Relaxed point defects in MoTe6O6F30 (P-1)

Each is one defect in a periodic cell, named by the atoms that it adds and removes. Nearby atoms may have rearranged, and its site needn't be the most stable one. Unless it was free, the lattice is the bulk crystal's, which may come from another functional.

One Mo vacancy (F90Mo2O18Te18), relaxed in r2SCAN+rVV10:
128
Lattice="-5.9693 -5.809 7.485 -13.7363 2.9971 7.6259 -18.5671 -8.5404 0.1602" pbc="T T T"
Te -5.972 -2.017 0.653
F -11.963 -5.709 0.957
O -19.614 -8.225 1.479
F -9.572 -4.394 1.471
F -2.825 -1.729 1.616
F -7.325 -2.663 1.725
F -5.312 -1.095 2.096
F -16.27 -7.049 2.273
F -18.596 -6.064 2.92
Te -20.452 -9.219 2.957
F -21.753 -7.918 2.971
F -13.922 -5.722 3.125
F -16.489 -4.685 3.32
F -7.885 -4.846 3.373
F -11.766 -4.326 3.399
F -9.363 -2.469 3.549
F -19.384 -8.264 4.112
F -14.043 -3.315 4.098
F -5.304 -3.103 4.056
F -11.697 -1.646 4.251
F -21.319 -9.988 4.372
F -7.008 -0.927 4.423
F -14.65 -8.128 4.538
Te -13.12 -4.846 4.524
F -9.661 -0.079 4.491
F -23.6 -7.791 4.699
Te -21.911 -4.598 4.656
F -12.174 -6.375 4.926
F -20.918 -6.113 4.99
F -17 -7.168 5.081
F -25.982 -7.078 5.509
F -18.375 -4.586 5.507
Te -16.021 -8.616 5.668
O -14.504 -5.362 5.702
F -9.419 -5.154 5.694
F -21.763 -12.096 5.76
Te -24.818 -8.448 5.908
O -23.223 -5.176 5.884
F -12.26 -3.973 5.901
F -7.527 -3.423 5.945
F -16.308 -3.033 5.924
F -21.028 -3.712 6.01
Te -14.37 0.11 5.996
F -23.662 -9.824 6.274
F -13.664 -1.556 6.331
F -9.88 -2.669 6.442
F -19.58 -10.932 6.553
F -18.663 -2.24 6.57
F -17.405 -9.114 6.767
F -21.251 -8.518 6.819
Te -17.662 -3.726 6.966
F -26.05 -9.117 7.096
O -15.302 -7.566 7.055
F -10.57 -7.23 7.076
F -19.218 -6.962 7.134
F -29.573 -6.589 7.128
Te -8.855 -4.054 7.059
Te -26.376 -3.618 7.13
F -11.23 -0.606 7.077
F -15.812 -0.26 7.068
O -24.007 -7.39 7.248
O -23.375 -13.383 7.343
O -16.615 -5.253 7.339
Mo -14.809 -5.805 7.524
O -13.461 0.865 7.497
O -7.782 -5.622 7.616
O -25.308 -5.114 7.551
O -12.997 -6.33 7.686
Mo -23.487 -5.63 7.709
O -24.009 -12.094 7.76
O -21.663 -6.13 7.843
F -19.029 -4.357 8.021
O -14.326 -4.045 8.019
F -10.31 -4.599 8.055
Te -20.54 -7.592 8.243
F -27.751 -4.263 8.165
O -23.012 -3.861 8.196
F -21.729 -10.763 8.342
Te -30.248 -7.767 8.357
F -16.975 -2.851 8.435
F -12.147 -2.703 8.485
F -20.927 -2.29 8.526
F -26.81 -11.55 8.613
F -19.51 -9.05 8.663
F -18.697 -0.48 8.739
F -24.132 -9.817 8.928
F -14.472 -1.615 9.045
F -28.567 -7.815 9.097
F -17.183 -7.796 9.242
Te -23.171 -11.332 9.336
F -21.84 -8.237 9.38
F -25.913 -7.538 9.427
F -30.713 -6.365 9.431
O -15.076 -6.243 9.352
O -23.732 -6.063 9.539
Te -13.595 -3.159 9.513
F -19.794 -6.669 9.644
Te -22.3 -2.841 9.615
F -30.769 -8.897 9.697
F -12.718 -4.693 10.026
F -17.414 -5.369 10.18
F -21.273 -4.272 10.16
F -26.06 -5.126 10.384
F -15.044 -3.64 10.533
F -32.916 -7.556 10.631
Te -16.375 -6.834 10.589
F -23.657 -3.403 10.726
F -16.866 -1.028 10.652
F -28.742 -11.255 10.759
Te -25.052 -6.62 10.77
F -26.584 -9.858 10.962
F -19.025 -2.589 10.965
F -31.441 -10.859 11.135
F -24.07 -8.118 11.18
F -28.842 -8.888 11.774
F -26.363 -7.164 11.934
F -30.483 -6.633 11.955
F -21.221 -6.433 12.048
Te -17.942 -1.548 12.04
F -24.211 -5.727 12.136
F -16.837 -3.008 12.211
F -18.924 -5.24 12.397
F -21.104 -4.082 13.069
F -33.058 -10.312 13.172
F -30.995 -8.786 13.537
O -19.079 -2.128 13.591
F -28.77 -7.061 13.857
F -26.359 -5.762 14.331

One Te vacancy (F90Mo3O18Te17), relaxed in r2SCAN+rVV10:
128
Lattice="-5.9693 -5.809 7.485 -13.7363 2.9971 7.6259 -18.5671 -8.5404 0.1602" pbc="T T T"
F -12.085 -5.62 0.889
F -9.544 -4.281 1.481
F -7.153 -2.569 1.758
O -18.853 -9.011 1.963
Te -17.387 -5.778 2.023
F -5.102 -0.993 2.069
F -16.392 -7.234 2.558
F -21.18 -8.036 2.776
F -18.756 -6.292 3.141
Te -20.194 -9.538 3.182
F -13.954 -5.665 3.159
Te -10.255 -0.907 3.217
F -7.799 -4.874 3.285
F -16.652 -4.798 3.392
F -11.819 -4.214 3.358
F -9.17 -2.302 3.72
F -5.362 -3.349 3.996
F -14.104 -3.256 4.083
F -21.518 -10.059 4.344
F -6.829 -0.849 4.277
F -11.544 -1.471 4.396
Te -13.131 -4.75 4.524
F -9.505 0.125 4.536
F -19.379 -8.629 4.554
F -14.573 -7.99 4.61
Te -21.951 -4.612 4.61
F -23.346 -7.839 4.695
F -12.13 -6.246 4.92
F -21.001 -6.143 4.978
F -16.958 -7.07 5.224
F -25.751 -6.974 5.291
F -9.597 -4.697 5.463
F -18.372 -4.637 5.572
Te -15.936 -8.52 5.728
Te -24.699 -8.396 5.814
O -14.458 -5.294 5.752
O -23.316 -5.126 5.813
F -7.53 -3.145 5.849
F -22.112 -12.44 5.933
F -12.278 -3.815 5.866
F -16.321 -3.067 5.874
F -21.084 -3.723 5.972
F -13.922 -1.304 6.206
F -23.663 -9.827 6.319
F -9.887 -2.35 6.52
F -19.807 -10.903 6.559
F -18.67 -2.263 6.554
F -17.303 -9.074 6.826
F -16.291 -0.404 6.773
F -11.49 0.066 6.78
F -26.049 -8.984 6.912
F -19.548 -6.93 6.872
Te -8.873 -3.829 6.911
F -10.465 -7.09 7.046
Te -17.64 -3.72 6.986
O -15.203 -7.492 7.133
O -14.203 1.184 7.126
O -23.998 -7.332 7.205
F -28.037 -6.88 7.265
O -7.798 -5.337 7.286
O -16.538 -5.199 7.411
O -25.4 -5.023 7.472
Mo -14.721 -5.711 7.587
Mo -23.595 -5.537 7.648
Mo -13.744 2.962 7.601
O -12.899 -6.226 7.735
F -21.803 -5.893 7.782
F -21.423 -8.577 7.887
O -30.486 -6.068 7.947
O -18.89 -7.368 8.027
F -10.23 -4.472 7.969
O -14.245 -3.928 8.026
O -24.092 -12.608 8.1
Te -11.806 -7.713 8.137
F -18.972 -4.347 8.077
O -23.167 -3.743 8.137
F -27.828 -4.23 8.184
F -12.155 -2.331 8.34
F -21.981 -11.076 8.411
Te -29.363 -7.528 8.36
F -16.933 -2.778 8.402
F -20.972 -2.249 8.407
F -26.748 -11.478 8.527
F -18.546 -0.37 8.696
F -28.31 -8.971 8.779
F -14.514 -1.423 8.916
F -24.332 -10.116 9.001
F -19.628 -6.823 9.093
F -21.98 -8.401 9.158
F -16.208 1.065 9.303
F -16.968 -7.815 9.432
F -25.964 -7.514 9.365
O -14.962 -6.127 9.422
Te -13.527 -2.886 9.428
F -30.669 -8.206 9.471
O -23.812 -5.996 9.472
Te -22.323 -2.795 9.528
F -28.637 -6.599 9.769
F -21.326 -4.279 9.979
F -12.511 -4.33 9.957
F -17.331 -5.324 10.224
F -26.133 -5.105 10.351
F -14.903 -3.416 10.532
F -28.746 -11.29 10.703
Te -25.107 -6.592 10.711
F -23.661 -3.318 10.682
F -18.896 -2.756 10.661
F -16.79 -1.273 10.893
F -31.393 -10.454 10.978
F -26.581 -9.895 10.952
F -24.092 -8.08 11.084
F -32.965 -8.042 11.25
F -28.855 -8.893 11.681
F -21.567 -6.605 11.779
F -26.394 -7.171 11.884
F -30.404 -6.482 11.972
Te -18.105 -1.839 12.042
F -24.278 -5.696 12.082
F -19.498 -5.106 12.094
F -17.089 -3.325 12.435
F -21.89 -4.197 12.67
F -33.214 -10.276 13.155
Te -20.878 -5.648 13.187
O -19.432 -2.412 13.26
F -31.186 -8.681 13.464
F -28.689 -6.993 13.847
F -26.251 -5.643 14.338
Te -32.491 -9.359 14.573
